Relaxed structures: CoAl5

One point defect at a time was put into CoAl5: Al vacancy (9-fold site); Co vacancy; Co interstitial. The perfect cell has 24 atoms. Its lattice was held, and the atoms relaxed.

CoAl5 (I4/mcm), relaxed in r2SCAN+rVV10:
{"group": "I4/mcm", "cell": {"a": 6.213, "c": 9.466}, "sites": [["Al", "4c", 0, 0, 0], ["Al", "16l", 0.1566, 0.3434, 0.3542], ["Co", "4a", 0, 0, 0.25]]}

A neutral Al vacancy (9-fold site) in CoAl5 (I4/mcm), 24-atom cell, relaxed in r2SCAN:
23
Lattice="-6.2243 0 0 0 -6.2243 0 0 0 9.4768" pbc="T T T"
Al -3.169 -3.079 0.074
Al -6.191 -0.057 0.074
Al -4.078 -5.256 1.429
Al -0.941 -4.053 1.39
Al -2.143 -0.966 1.429
Co -0.089 -6.085 2.412
Co -2.972 -3.201 2.412
Al -4.635 -1.523 2.432
Al -2.124 -5.236 3.434
Al -5.209 -4.03 3.393
Al -0.918 -2.097 3.393
Al -6.118 -6.208 4.75
Al -3.096 -3.006 4.75
Al -5.212 -4.075 6.143
Al -0.963 -2.1 6.143
Al -2.108 -5.22 6.155
Al -4.008 -0.895 6.209
Co -6.19 -6.208 7.15
Co -3.096 -3.078 7.15
Al -0.953 -4.065 8.147
Al -5.279 -2.167 8.085
Al -4.074 -5.211 8.156
Al -2.099 -0.962 8.156

A neutral Al vacancy (9-fold site) in CoAl5 (I4/mcm), 24-atom cell, relaxed in PBEsol:
23
Lattice="-6.1956 0 0 0 -6.1956 0 0 0 9.5271" pbc="T T T"
Al -3.172 -3.051 0.077
Al -6.149 -0.074 0.077
Al -4.06 -5.22 1.428
Al -0.926 -4.023 1.385
Al -2.122 -0.963 1.428
Co -0.092 -6.053 2.425
Co -2.955 -3.19 2.425
Al -4.62 -1.523 2.428
Al -5.183 -4.023 3.422
Al -0.925 -2.085 3.422
Al -2.122 -5.22 3.465
Al -6.071 -6.192 4.773
Al -3.094 -2.973 4.773
Al -2.085 -5.183 6.175
Al -5.191 -4.056 6.175
Al -0.958 -2.093 6.175
Al -3.988 -0.89 6.237
Co -6.162 -6.179 7.188
Co -3.081 -3.064 7.188
Al -5.255 -2.158 8.14
Al -4.052 -5.187 8.202
Al -0.963 -4.06 8.202
Al -2.089 -0.955 8.202

A neutral Al vacancy (9-fold site) in CoAl5 (I4/mcm), 24-atom cell, relaxed in r2SCAN+rVV10:
23
Lattice="-6.2131 0 0 0 -6.2131 0 0 0 9.4664" pbc="T T T"
Al -3.165 -3.072 0.074
Al -6.179 -0.059 0.074
Al -4.071 -5.245 1.426
Al -0.935 -4.041 1.387
Al -2.138 -0.965 1.426
Co -0.09 -6.073 2.409
Co -2.966 -3.196 2.409
Al -4.628 -1.522 2.427
Al -2.124 -5.231 3.431
Al -5.199 -4.024 3.392
Al -0.918 -2.092 3.392
Al -6.105 -6.197 4.744
Al -3.09 -2.999 4.744
Al -2.103 -5.209 6.146
Al -5.203 -4.067 6.136
Al -0.96 -2.097 6.136
Al -4.001 -0.894 6.199
Co -6.179 -6.196 7.142
Co -3.09 -3.073 7.142
Al -4.067 -5.203 8.147
Al -0.953 -4.06 8.14
Al -5.269 -2.162 8.081
Al -2.097 -0.96 8.147

A neutral Co vacancy in CoAl5 (I4/mcm), 24-atom cell, relaxed in r2SCAN:
{"group": "P422", "cell": {"a": 6.224, "c": 9.477}, "sites": [["Al", "2g", 0, 0, 0.243], ["Al", "2h", 0.5, 0.5, 0.2539], ["Al", "8p", 0.1539, 0.3427, 0.3961], ["Al", "8p", 0.1602, 0.3485, 0.107], ["Co", "1b", 0, 0, 0.5], ["Co", "1c", 0.5, 0.5, 0], ["Co", "1d", 0.5, 0.5, 0.5]]}

A neutral Co vacancy in CoAl5 (I4/mcm), 24-atom cell, relaxed in PBEsol:
{"group": "P422", "cell": {"a": 6.196, "c": 9.527}, "sites": [["Al", "2g", 0, 0, 0.2439], ["Al", "2h", 0.5, 0.5, 0.2539], ["Al", "8p", 0.154, 0.343, 0.3957], ["Al", "8p", 0.16, 0.3482, 0.1075], ["Co", "1b", 0, 0, 0.5], ["Co", "1c", 0.5, 0.5, 0], ["Co", "1d", 0.5, 0.5, 0.5]]}

A neutral Co vacancy in CoAl5 (I4/mcm), 24-atom cell, relaxed in r2SCAN+rVV10:
{"group": "P422", "cell": {"a": 6.213, "c": 9.466}, "sites": [["Al", "2g", 0, 0, 0.243], ["Al", "2h", 0.5, 0.5, 0.2538], ["Al", "8p", 0.1539, 0.3427, 0.396], ["Al", "8p", 0.1601, 0.3484, 0.1071], ["Co", "1b", 0, 0, 0.5], ["Co", "1c", 0.5, 0.5, 0], ["Co", "1d", 0.5, 0.5, 0.5]]}

A neutral Co interstitial in CoAl5 (I4/mcm), 24-atom cell, relaxed in r2SCAN:
{"group": "Amm2", "cell": {"a": 9.477, "b": 8.803, "c": 8.803}, "sites": [["Al", "4c", 0.1405, 0, 0.8438], ["Al", "4c", 0.1452, 0, 0.1544], ["Al", "4c", 0.3491, 0, 0.3534], ["Al", "4c", 0.3525, 0, 0.6585], ["Al", "4d", 0, 0.2466, 0.2528], ["Al", "4e", 0.5, 0.249, 0.2457], ["Al", "8f", 0.1433, 0.1562, 0.503], ["Al", "8f", 0.3483, 0.158, 0.9934], ["Co", "2b", 0.5, 0, 0.1307], ["Co", "8f", 0.2487, 0.2488, 0.7507]]}

A neutral Co interstitial in CoAl5 (I4/mcm), 24-atom cell, relaxed in PBEsol:
{"group": "Amm2", "cell": {"a": 9.527, "b": 8.762, "c": 8.762}, "sites": [["Al", "4c", 0.1403, 0, 0.8434], ["Al", "4c", 0.1447, 0, 0.1547], ["Al", "4c", 0.3497, 0, 0.3538], ["Al", "4c", 0.3533, 0, 0.6586], ["Al", "4d", 0, 0.2465, 0.2529], ["Al", "4e", 0.5, 0.2493, 0.2458], ["Al", "8f", 0.1427, 0.1559, 0.5029], ["Al", "8f", 0.3491, 0.1594, 0.9932], ["Co", "2b", 0.5, 0, 0.1313], ["Co", "8f", 0.2485, 0.2489, 0.7505]]}

A neutral Co interstitial in CoAl5 (I4/mcm), 24-atom cell, relaxed in r2SCAN+rVV10:
{"group": "Amm2", "cell": {"a": 9.466, "b": 8.787, "c": 8.787}, "sites": [["Al", "4c", 0.1404, 0, 0.8437], ["Al", "4c", 0.1453, 0, 0.1544], ["Al", "4c", 0.3493, 0, 0.3537], ["Al", "4c", 0.3528, 0, 0.6587], ["Al", "4d", 0, 0.2465, 0.2528], ["Al", "4e", 0.5, 0.2491, 0.2457], ["Al", "8f", 0.1432, 0.1561, 0.503], ["Al", "8f", 0.3485, 0.1582, 0.9933], ["Co", "2b", 0.5, 0, 0.1307], ["Co", "8f", 0.2487, 0.2489, 0.7506]]}
